Relaxed structures from a DFT study of these cases:
- C on O's site with added F near the interface of amorphous Al2O3 on amorphous InGaZnO4
- C on O's site near the interface of amorphous Al2O3 on amorphous InGaZnO4

They can include metastable forms and reference structures, such as a clean host or a free molecule. Learned potentials proposed many of the starting structures, and made any amorphous part.

A periodic cell (Al52CGa20In20O157Zn20, charge -2), relaxed in r2SCAN:
270
Lattice="11 0 0 0 11 0 0 0 25.6374" pbc="T T T"
O 7.584 9.471 0.215
O 0.299 9.913 0.234
Ga 8.293 3.758 0.321
In 2.559 3.939 0.473
Zn 6.944 0.246 0.659
Zn 3.573 0.528 0.679
O 5.705 7.177 0.666
Ga 5.686 5.286 1.088
O 8.937 5.339 1.113
In 3.562 7.487 1.093
O 1.378 7.707 1.129
In 9.423 9.081 1.063
O 5.853 3.21 1.173
In 10.927 6.137 1.175
O 3.83 5.369 1.283
O 3.362 9.769 1.539
O 3.081 2.204 1.607
O 9.09 2.661 1.591
O 0.406 0.963 1.736
Zn 10.994 2.885 1.655
Zn 1.488 9.63 1.85
O 0.919 4.481 2.175
O 5.798 0.274 2.289
O 9.68 7.532 2.544
O 8.821 10.582 2.455
Ga 5.82 2.092 2.578
O 6.369 5.519 2.868
Zn 8.436 5.813 3.005
Ga 10.396 0.269 3.103
O 4.257 7.66 3.103
Ga 2.843 2.012 3.404
In 4.298 9.843 3.439
Zn 8.86 2.835 3.505
O 0.441 9.712 3.511
O 1.11 6.721 3.738
O 7.188 2.008 3.811
O 4.595 2.632 3.881
O 2.895 0.309 4.01
Zn 4.986 4.646 4.008
Ga 1.352 4.861 3.971
Ga 10.776 7.969 3.988
In 7.403 10.881 4.149
O 9.342 4.509 4.249
O 1.611 2.972 4.312
In 6.011 7.275 4.308
O 6.072 9.33 4.337
Zn 2.913 7.107 4.409
O 10.101 1.437 4.481
O 3.202 5.144 4.576
O 7.918 6.824 4.969
Zn 1.67 10.244 5.068
O 3.031 8.88 5.177
Ga 5.649 2.352 5.542
O 6.176 4.141 5.507
O 8.797 10.023 5.458
Zn 0.094 2.905 5.644
O 10.634 8.058 5.783
O 6.444 0.763 5.914
O 0.821 4.847 5.865
In 8.259 4.908 5.969
O 4.998 6.823 6.112
In 2.746 3.975 6.395
In 9.764 0.501 6.519
O 4.095 2.276 6.609
In 8.655 8.191 6.601
O 0.773 10.68 6.708
Zn 0.255 6.451 6.751
O 9.652 2.593 6.994
In 3.87 8.336 7.022
O 1.422 2.446 7.136
Zn 2.707 0.903 7.402
Zn 5.625 5.441 7.41
O 9.37 6.216 7.365
O 1.723 7.589 7.563
O 6.957 8.728 7.69
O 4.019 10.401 7.68
In 6.239 10.768 7.723
O 7.371 4.383 7.784
Ga 0.742 9.19 7.834
O 3.979 4.53 7.963
O 8.379 0.364 8.126
In 8.027 2.502 8.502
O 10.024 8.95 8.547
Ga 4.431 2.773 8.562
O 6.031 1.814 8.651
In 0.224 2.948 8.822
Zn 8.487 5.459 9.034
O 4.261 8.125 9.045
O 3.177 1.521 9.286
O 5.99 6.038 9.31
O 1.809 9.604 9.304
O 10.965 0.985 9.473
O 9.387 3.737 9.617
Zn 2.184 7.513 9.56
In 6.407 8.088 9.649
Ga 3.897 9.863 9.729
O 5.873 10.267 9.806
O 1.651 3.908 9.923
In 9.313 10.902 9.977
Ga 9.985 7.873 10.12
Zn 1.656 0.306 10.178
O 8.341 7.029 10.196
O 4.612 3.465 10.348
Ga 4.676 5.301 10.371
O 0.443 6.856 10.366
Zn 6.09 1.137 10.572
O 8.037 1.479 10.589
O 3.133 6.337 10.741
Ga 2.891 2.877 10.96
O 9.752 9.353 11.282
In 1.305 5.288 11.559
C 3.53 9.447 11.647
O 2.04 1.398 11.667
In 9.098 2.895 11.697
Ga 4.238 7.575 11.945
O 6.216 8.19 11.921
Zn 7.398 6.366 11.969
O 5.308 5.884 12.054
O 10.862 3.784 12.168
O 5.255 1.328 12.27
O 2.841 4.05 12.42
O 8.064 4.613 12.383
Zn 4.848 10.474 12.633
O 10.075 1.176 12.777
Ga 0.906 1.341 13.059
Ga 9.828 8.932 13.095
Ga 2.288 9.217 13.144
Zn 4.227 4.88 13.395
O 8.416 7.723 13.353
O 0.57 8.293 13.389
O 3.249 7.349 13.497
Ga 5.932 2.166 13.701
O 0.777 5.572 13.702
Ga 6.753 8.448 13.726
O 7.791 2.291 13.811
Al 0.002 4.038 13.9
O 1.426 10.796 13.904
O 6.284 10.208 14.045
O 5.852 3.952 14.086
Al 7.76 4.149 14.055
O 0.954 2.635 14.35
Al 0.736 7.016 14.614
O 9.505 9.968 14.579
In 9.302 1.087 14.775
O 9.485 3.969 14.843
O 7.478 5.618 15.065
O 3.1 9.289 15.054
O 5.76 7.632 15.202
O 4.107 5.728 15.339
Al 3.644 7.561 15.27
O 5.318 1.483 15.363
O 10.273 7.255 15.578
Al 1.907 10.463 15.586
Al 6.197 10.96 15.643
O 3.056 3.426 15.845
Al 5.812 5.687 15.777
O 1.992 6.832 15.802
Al 8.716 6.507 15.993
Al 9.852 8.982 16.018
Al 1.383 2.554 16.102
Al 2.486 5.099 16.109
O 7.828 0.348 16.212
O 2.211 1.01 16.3
O 10.506 1.917 16.43
Al 4.588 2.784 16.41
O 0.704 4.295 16.411
O 8.227 8.236 16.376
O 0.467 9.689 16.385
Al 9.835 3.625 16.673
O 5.725 4.121 16.788
O 5.558 9.784 16.777
Al 6.52 8.215 16.899
O 8.064 2.86 17.217
O 8.936 5.196 17.205
O 3.99 7.719 17.281
O 6.614 6.394 17.379
Al 7.271 4.388 17.6
O 2.742 10.2 17.74
Al 7.907 1.202 17.759
Al 4.213 9.357 17.83
O 4.289 1.938 17.919
O 2.607 5.25 17.884
Al 2.628 1.062 18.142
O 1.53 2.556 18.105
Al 0.994 9.605 18.088
Al 2.763 6.928 18.311
O 10.279 3.515 18.528
Al 1.123 4.353 18.468
O 6.497 0.57 18.641
O 1.387 7.973 18.575
O 10.198 9.111 18.587
Al 10.886 1.821 18.704
O 6.751 8.529 18.694
O 9.318 0.843 18.76
O 0.848 0.211 18.867
O 0.1 5.78 18.856
Al 7.202 6.816 19.131
Al 9.453 5.069 19.212
O 7.465 4.758 19.328
Al 10.694 7.459 19.274
O 8.934 6.857 19.369
Al 5.119 1.537 19.462
O 4.568 9.379 19.631
Al 9.49 10.327 19.656
Al 6.394 9.997 19.769
O 3.34 0.919 19.9
O 3.468 6.793 19.942
O 1.842 4.285 20.292
O 5.992 2.822 20.448
O 5.957 6.417 20.35
O 0.428 1.919 20.496
O 7.997 10.195 20.507
Al 0.971 0.205 20.742
Al 4.85 7.79 20.738
Al 6.162 4.648 20.765
O 5.578 0.376 20.874
O 9.776 4.722 20.944
O 2.075 9.771 20.861
Al 3.763 10.497 20.939
Al 2.941 5.488 20.999
O 0.118 7.485 21.004
O 10.434 10.385 21.107
Al 1.309 3.05 21.438
O 6.206 8.795 21.467
O 4.37 4.589 21.601
Al 6.598 1.677 21.81
Al 0.071 5.79 21.803
Al 1.678 8.176 21.77
O 3.626 8.258 22.019
O 1.846 6.286 22.143
Al 7.597 9.629 22.129
O 8.269 2.348 22.247
O 7.19 4.865 22.294
Al 8.874 4.207 22.383
O 2.692 2.474 22.476
O 1.01 0.452 22.561
O 0.455 3.996 22.635
O 3.876 10.951 22.754
Al 4.144 3.393 22.893
Al 10.614 10.239 22.887
O 6.989 0.11 23.007
O 9.056 9.081 22.997
O 5.617 2.43 23.113
O 9.795 5.949 23.088
Al 2.48 0.878 23.307
O 0.765 8.845 23.28
O 5.026 6.426 23.611
Al 4.145 7.895 23.641
Al 6.581 5.753 23.71
Al 5.353 10.817 23.734
Al 9.277 7.466 23.764
Al 8.709 1.731 23.869
O 9.999 0.536 24.195
O 9.314 3.551 24.199
O 7.58 7.157 24.198
Al 0.098 3.944 24.324
O 5.36 9.115 24.257
O 4.054 3.482 24.664
O 2.826 8.021 24.767
O 2.164 0.556 24.969
Al 5.712 2.652 25.01
Al 1.048 8.384 25.017
O 6.689 4.596 25.091
O 5.199 0.817 25.202
O 7.504 1.954 25.171
O 0.979 5.162 25.212
O 10.258 7.667 25.233
Al 6.559 8.213 25.212
O 0.587 2.586 25.34
Al 0.456 0.747 25.508

A periodic cell (Al52CGa20In20O157Zn20, charge -2), relaxed in r2SCAN:
270
Lattice="11 0 0 0 11 0 0 0 25.6374" pbc="T T T"
O 7.588 9.47 0.219
O 0.303 9.913 0.238
Ga 8.298 3.757 0.319
In 2.564 3.941 0.471
Zn 6.958 0.245 0.678
Zn 3.575 0.532 0.686
O 5.71 7.178 0.666
Ga 5.691 5.286 1.081
O 8.942 5.341 1.105
In 3.567 7.49 1.097
O 1.384 7.708 1.134
In 9.427 9.085 1.064
O 5.856 3.213 1.173
In 10.932 6.14 1.176
O 3.835 5.369 1.288
O 3.363 9.777 1.549
O 3.082 2.21 1.612
O 9.093 2.666 1.596
O 0.405 0.966 1.738
Zn 10.998 2.889 1.657
Zn 1.488 9.633 1.855
O 0.918 4.487 2.18
O 5.809 0.283 2.308
O 8.811 10.595 2.448
O 9.677 7.536 2.545
Ga 5.818 2.104 2.582
O 6.372 5.526 2.861
Zn 8.436 5.82 2.991
Ga 10.386 0.276 3.1
O 4.255 7.665 3.105
Ga 2.839 2.023 3.41
Zn 8.864 2.847 3.508
O 0.432 9.719 3.51
In 4.285 9.85 3.454
O 1.106 6.73 3.747
O 7.182 2.039 3.823
O 4.592 2.648 3.883
O 2.888 0.323 4.021
Zn 4.972 4.663 3.989
Ga 1.34 4.87 3.978
Ga 10.77 7.976 3.992
In 7.389 10.899 4.15
O 9.345 4.528 4.241
O 1.603 2.981 4.315
In 6.014 7.289 4.294
Zn 2.914 7.112 4.418
O 6.061 9.346 4.354
O 10.097 1.446 4.478
O 3.193 5.149 4.578
O 7.914 6.843 4.971
Zn 1.657 10.253 5.071
O 3.018 8.89 5.175
O 8.79 10.031 5.445
Ga 5.659 2.381 5.539
O 6.159 4.183 5.504
Zn 0.108 2.901 5.653
O 10.626 8.07 5.785
O 6.455 0.793 5.923
O 0.817 4.859 5.879
In 8.272 4.931 5.962
O 4.98 6.847 6.088
In 2.748 3.996 6.403
In 9.755 0.506 6.509
O 4.106 2.302 6.611
In 8.644 8.211 6.601
O 0.762 10.693 6.71
Zn 0.25 6.47 6.756
O 9.675 2.593 7.002
In 3.881 8.361 7.02
O 1.439 2.457 7.146
Zn 5.627 5.433 7.342
Zn 2.721 0.917 7.394
O 9.359 6.24 7.37
O 1.724 7.611 7.568
O 6.958 8.767 7.703
O 4.018 10.417 7.651
In 6.223 10.8 7.733
O 7.384 4.364 7.756
Ga 0.751 9.214 7.846
O 3.985 4.551 7.969
O 8.379 0.371 8.123
In 8.04 2.505 8.502
Ga 4.433 2.783 8.562
O 10.034 8.969 8.557
O 6.039 1.835 8.657
In 0.229 2.974 8.822
Zn 8.44 5.478 9.022
O 4.257 8.159 9.055
O 6.018 6.072 9.213
O 3.196 1.511 9.29
O 1.823 9.643 9.31
O 10.951 1.024 9.505
Zn 2.2 7.512 9.549
O 9.388 3.762 9.613
In 6.404 8.114 9.653
Ga 3.874 9.889 9.75
O 5.829 10.312 9.818
O 1.676 3.919 9.916
In 9.312 10.903 9.968
Ga 9.995 7.878 10.121
Zn 1.652 0.359 10.171
O 8.344 7.045 10.2
O 4.623 3.484 10.335
Ga 4.717 5.326 10.299
O 0.461 6.868 10.361
Zn 6.081 1.181 10.594
O 8.039 1.484 10.59
O 3.174 6.353 10.727
Ga 2.917 2.905 10.985
O 9.78 9.366 11.279
In 1.319 5.298 11.55
O 2.058 1.419 11.681
In 9.128 2.899 11.674
C 3.506 9.469 11.684
O 5.429 5.893 11.937
Ga 4.257 7.615 11.924
O 6.172 8.275 11.895
Zn 7.431 6.36 11.958
O 10.927 3.722 12.156
O 5.239 1.399 12.296
O 2.863 4.087 12.428
O 8.139 4.615 12.389
Zn 4.842 10.524 12.641
O 10.062 1.203 12.802
Ga 0.896 1.406 13.055
Ga 9.813 8.938 13.089
Ga 2.203 9.346 13.109
Zn 4.19 5.103 13.34
O 8.39 7.741 13.296
O 0.575 8.314 13.4
O 3.461 7.085 13.488
Ga 5.883 2.279 13.727
O 0.692 5.614 13.65
Ga 6.729 8.457 13.705
O 7.741 2.325 13.838
Al 0.02 4.04 13.888
O 1.394 10.856 13.928
O 6.277 10.223 14.033
O 5.852 4.096 14.129
Al 7.835 4.161 14.056
O 0.996 2.668 14.365
Al 0.706 7.02 14.625
O 9.491 9.977 14.568
In 9.283 1.111 14.784
O 9.522 3.91 14.847
O 3.022 9.204 14.945
O 7.557 5.614 15.068
O 5.77 7.61 15.165
Al 3.675 7.501 15.251
O 5.309 1.5 15.357
O 4.125 5.702 15.482
O 10.247 7.261 15.593
Al 1.909 10.436 15.596
Al 6.196 10.971 15.629
Al 5.846 5.509 15.662
O 1.995 6.794 15.759
O 3.062 3.405 15.89
Al 9.83 8.992 16.007
Al 1.399 2.54 16.118
Al 2.509 5.081 16.149
Al 8.693 6.522 16.084
O 7.824 0.356 16.211
O 2.224 0.988 16.303
O 10.531 1.898 16.442
O 0.716 4.284 16.442
O 8.209 8.263 16.39
O 0.455 9.678 16.384
Al 4.581 2.752 16.451
Al 9.866 3.609 16.689
O 5.543 9.778 16.746
O 5.763 4.046 16.805
Al 6.479 8.169 16.863
O 8.102 2.845 17.234
O 8.974 5.17 17.23
O 6.681 6.348 17.35
O 4.001 7.72 17.281
Al 7.296 4.372 17.613
O 2.742 10.164 17.701
Al 7.915 1.189 17.769
Al 4.231 9.351 17.838
O 4.289 1.89 17.942
O 2.607 5.248 17.918
O 1.544 2.535 18.118
Al 0.989 9.58 18.085
Al 2.623 1.03 18.153
Al 2.786 6.924 18.324
Al 1.128 4.337 18.486
O 6.505 0.548 18.649
O 10.3 3.496 18.551
O 1.393 7.952 18.573
O 10.21 9.095 18.604
Al 10.899 1.802 18.706
O 6.71 8.5 18.673
O 9.331 0.822 18.763
O 0.869 0.19 18.866
O 0.107 5.763 18.888
Al 7.203 6.8 19.114
Al 9.461 5.051 19.223
O 7.479 4.731 19.343
Al 10.7 7.443 19.285
O 8.935 6.846 19.363
Al 5.121 1.506 19.482
O 4.566 9.368 19.638
Al 9.498 10.311 19.664
Al 6.398 9.971 19.765
O 3.336 0.88 19.917
O 3.478 6.785 19.957
O 1.853 4.266 20.305
O 5.964 6.396 20.341
O 0.44 1.899 20.501
O 5.992 2.802 20.457
O 8.002 10.16 20.501
Al 0.984 0.189 20.747
Al 4.862 7.771 20.742
Al 6.172 4.631 20.764
O 5.588 0.352 20.885
O 2.071 9.746 20.868
O 9.777 4.713 20.958
Al 2.949 5.473 21.004
O 0.116 7.474 21.017
Al 3.763 10.461 20.959
O 10.438 10.383 21.114
Al 1.316 3.031 21.446
O 6.216 8.772 21.467
O 4.38 4.578 21.607
Al 6.603 1.66 21.816
Al 0.077 5.776 21.809
Al 1.679 8.161 21.777
O 3.638 8.264 22.021
O 1.855 6.278 22.146
Al 7.603 9.613 22.131
O 8.272 2.337 22.251
O 7.193 4.855 22.299
Al 8.874 4.194 22.39
O 2.701 2.461 22.483
O 1.022 0.437 22.567
O 0.466 3.985 22.64
O 3.883 10.939 22.768
Al 4.152 3.381 22.896
Al 10.62 10.232 22.892
O 7 0.097 23.011
O 9.063 9.073 23.002
O 5.622 2.411 23.121
O 9.809 5.938 23.104
Al 2.488 0.869 23.314
O 0.769 8.835 23.287
O 5.031 6.426 23.61
Al 4.153 7.896 23.644
Al 6.585 5.75 23.709
Al 5.363 10.816 23.744
Al 9.288 7.458 23.769
Al 8.713 1.721 23.874
O 10.006 0.532 24.2
O 9.318 3.543 24.201
O 7.587 7.153 24.199
Al 0.101 3.947 24.326
O 5.369 9.112 24.26
O 4.062 3.479 24.667
O 2.834 8.023 24.771
O 2.168 0.558 24.977
Al 5.717 2.645 25.015
Al 1.054 8.383 25.023
O 6.694 4.595 25.091
O 5.206 0.812 25.216
O 7.509 1.95 25.177
O 0.986 5.163 25.215
O 10.264 7.667 25.241
Al 6.567 8.21 25.212
O 0.59 2.589 25.344
Al 0.459 0.749 25.511

A periodic cell (Al52CGa20In20O157Zn20, charge +3, net moment 1 μB), relaxed in r2SCAN:
270
Lattice="11 0 0 0 11 0 0 0 25.6374" pbc="T T T"
Ga 8.292 3.724 0.311
O 7.572 9.456 0.258
O 0.264 9.902 0.273
In 2.57 3.917 0.494
Zn 6.925 0.232 0.619
Zn 3.524 0.505 0.635
O 5.694 7.187 0.707
Ga 5.684 5.271 1.03
O 8.979 5.295 1.106
In 10.945 6.115 1.124
In 3.537 7.46 1.094
In 9.412 9.05 1.072
O 5.842 3.167 1.162
O 1.369 7.696 1.161
O 3.84 5.34 1.341
O 3.093 2.163 1.625
O 9.088 2.61 1.581
O 3.338 9.802 1.581
Zn 10.989 2.878 1.654
O 0.429 0.952 1.777
Zn 1.47 9.616 1.848
O 0.923 4.469 2.201
O 5.861 0.192 2.365
Ga 5.789 2.039 2.539
O 8.847 10.513 2.54
O 9.73 7.509 2.559
O 6.408 5.457 2.799
Zn 8.532 5.748 2.96
Ga 10.416 0.248 3.12
O 4.243 7.679 3.09
Ga 2.855 1.973 3.408
In 4.309 9.837 3.437
Zn 8.842 2.791 3.464
O 0.486 9.706 3.575
O 7.15 2.02 3.8
O 4.608 2.615 3.88
Zn 4.964 4.624 3.881
O 1.153 6.71 3.876
Ga 1.359 4.847 3.974
In 6.096 7.24 4.009
Ga 10.835 7.959 3.975
In 7.391 10.85 4.127
O 3.013 0.34 4.19
O 9.433 4.423 4.245
O 1.665 2.945 4.371
O 10.102 1.404 4.519
Zn 2.991 7.066 4.499
O 6.017 9.294 4.548
O 3.216 5.099 4.583
O 7.972 6.768 4.808
Zn 1.749 10.192 5.062
O 3.072 8.82 5.266
Ga 5.788 2.358 5.441
O 6.206 4.171 5.424
O 8.752 9.99 5.522
Zn 0.107 2.878 5.609
O 10.607 8.05 5.828
O 0.832 4.769 5.913
In 8.288 4.843 5.889
O 5.145 6.708 5.851
O 6.732 0.897 5.97
In 2.791 3.896 6.317
In 8.477 8.1 6.407
In 9.788 0.496 6.49
O 4.252 2.293 6.622
In 4.601 8.487 6.688
O 0.822 10.623 6.735
Zn 0.148 6.288 6.78
Zn 2.838 0.851 7.087
O 9.793 2.578 7.078
Zn 5.703 5.28 7.084
O 1.571 2.396 7.221
O 9.238 6.245 7.305
O 4.314 10.481 7.325
Ga 0.445 8.919 7.35
O 6.801 8.677 7.562
O 7.431 4.237 7.694
O 1.46 7.463 7.708
In 6.509 10.833 7.694
O 4.029 4.481 7.95
O 8.528 0.373 8.188
In 8.092 2.48 8.581
Ga 4.488 2.562 8.557
In 0.207 3.051 8.749
O 10.137 9.079 8.659
O 6.115 1.751 8.806
O 4.151 8.235 8.763
Zn 8.37 5.461 8.978
O 6.038 5.995 8.997
O 3.42 1.029 9.146
Ga 4.088 10.089 9.217
Zn 2.322 7.42 9.413
Ga 4.501 5.239 9.63
In 6.338 7.981 9.601
O 10.997 1.174 9.657
O 9.389 3.792 9.688
O 5.944 10.187 9.724
Zn 1.728 0.667 10.021
O 1.566 4.04 9.989
In 9.45 10.901 10.035
O 8.451 7.06 10.14
Ga 10.096 7.92 10.129
O 4.466 3.474 10.279
O 2.378 9.817 10.304
O 0.611 6.996 10.505
O 3.406 6.313 10.63
Zn 6.172 0.921 10.725
O 8.074 1.41 10.657
Ga 2.839 3.258 11.123
O 9.864 9.368 11.336
O 4.196 9.1 11.37
C 2.987 9.621 11.548
O 6.092 7.222 11.606
O 2.174 1.626 11.702
In 0.947 5.325 11.674
In 9.085 2.865 11.756
Ga 4.334 7.279 11.945
Zn 7.849 6.472 12.017
O 5.092 1.279 12.284
O 10.909 3.574 12.366
O 8.142 4.651 12.42
O 2.714 4.401 12.533
Zn 3.46 0.416 12.684
O 10.056 0.997 12.811
Ga 0.801 1.485 12.982
Ga 9.822 9.146 13.164
O 8.383 7.92 13.275
Ga 2.2 9.037 13.299
O 3.325 7.387 13.416
O 0.489 8.382 13.592
Ga 5.937 2.054 13.685
O 7.762 2.268 13.697
O 0.275 5.714 13.674
O 1.791 0.005 13.805
O 5.795 3.903 13.927
Zn 3.941 4.439 13.912
Al 7.703 4.154 14.053
Al 10.979 4.053 14.181
O 6.418 10.254 14.183
Ga 7.071 8.606 14.337
O 0.971 2.59 14.381
O 9.475 10.016 14.734
In 9.242 1.131 14.84
Al 0.488 7.036 14.767
O 9.354 3.781 14.915
O 7.451 5.668 15.033
O 3.085 9.265 15.015
Al 3.656 7.566 15.284
O 5.679 7.648 15.304
O 5.301 1.52 15.379
O 4.095 5.769 15.402
Al 2.021 10.548 15.608
Al 6.181 0.003 15.735
O 3.111 3.511 15.73
O 1.952 6.833 15.667
Al 5.814 5.775 15.826
O 10.142 7.328 15.857
Al 1.363 2.575 16.116
O 0.668 4.347 16.06
Al 2.399 5.146 16.134
Al 8.551 6.554 16.175
O 8.005 8.367 16.199
O 7.811 0.415 16.296
O 2.307 1.108 16.296
Al 9.832 9.099 16.268
O 0.539 9.777 16.299
Al 4.599 2.819 16.439
O 10.528 1.928 16.515
Al 9.729 3.58 16.738
O 5.744 4.172 16.747
O 5.486 9.825 16.842
Al 6.389 8.255 17.009
O 8.894 5.163 17.231
O 8.031 2.858 17.325
O 3.944 7.73 17.324
O 6.709 6.437 17.375
Al 7.237 4.378 17.675
O 2.744 10.252 17.655
Al 7.863 1.21 17.861
O 2.5 5.277 17.88
Al 4.166 9.376 17.903
O 4.293 2.038 17.956
O 1.544 2.653 18.048
Al 1.024 9.67 18.005
Al 2.645 1.132 18.152
O 10.094 9.168 18.327
Al 2.718 6.943 18.378
O 10.313 3.556 18.523
O 1.344 8.036 18.529
O 6.444 0.569 18.679
Al 10.873 1.83 18.657
Al 1.138 4.355 18.681
O 6.72 8.534 18.744
O 0.863 0.247 18.806
O 9.31 0.864 18.789
O 0.106 5.801 18.855
Al 9.447 5.104 19.215
Al 7.195 6.829 19.21
Al 10.696 7.484 19.23
O 8.941 6.915 19.293
O 7.446 4.823 19.369
Al 5.104 1.571 19.505
Al 9.455 10.317 19.614
O 4.528 9.386 19.668
Al 6.354 10.009 19.833
O 3.332 0.937 19.881
O 3.418 6.788 19.983
O 0.447 1.937 20.433
O 1.849 4.281 20.368
O 5.917 6.433 20.384
O 5.992 2.848 20.466
O 7.988 10.19 20.506
Al 0.963 0.213 20.701
Al 6.134 4.663 20.829
Al 4.816 7.804 20.785
O 2.078 9.791 20.848
O 5.549 0.399 20.907
O 9.758 4.771 20.931
O 0.117 7.519 20.958
O 10.456 10.324 21.022
Al 3.746 10.534 20.962
Al 2.926 5.507 21.096
Al 1.27 3.018 21.49
O 6.181 8.825 21.474
O 4.357 4.6 21.657
Al 6.601 1.693 21.835
Al 0.033 5.832 21.81
Al 1.662 8.203 21.781
O 3.592 8.243 22.052
Al 7.59 9.638 22.145
O 1.787 6.303 22.183
O 8.273 2.358 22.251
O 7.192 4.874 22.317
Al 8.891 4.218 22.398
O 0.964 0.49 22.508
O 2.664 2.476 22.512
O 0.366 3.966 22.637
Al 10.597 10.243 22.848
O 3.844 10.953 22.767
Al 4.125 3.381 22.928
O 6.982 0.116 23.017
O 9.056 9.087 22.983
O 5.6 2.418 23.131
O 9.768 5.966 23.086
Al 2.431 0.863 23.302
O 0.76 8.878 23.279
Al 6.581 5.762 23.728
O 5.02 6.436 23.66
Al 4.128 7.901 23.673
Al 5.335 10.82 23.731
Al 9.259 7.477 23.772
Al 8.706 1.722 23.869
O 9.994 0.523 24.188
O 9.304 3.545 24.227
O 7.57 7.172 24.219
Al 0.093 3.91 24.342
O 5.346 9.123 24.27
O 4.051 3.469 24.695
O 2.806 8.033 24.795
O 2.111 0.51 24.955
Al 5.701 2.624 25.015
Al 1.031 8.4 25.018
O 6.692 4.599 25.11
O 5.187 0.794 25.227
O 7.494 1.936 25.17
O 1.007 5.123 25.209
O 10.263 7.658 25.231
Al 6.536 8.215 25.228
O 0.578 2.56 25.368
Al 0.42 0.728 25.518
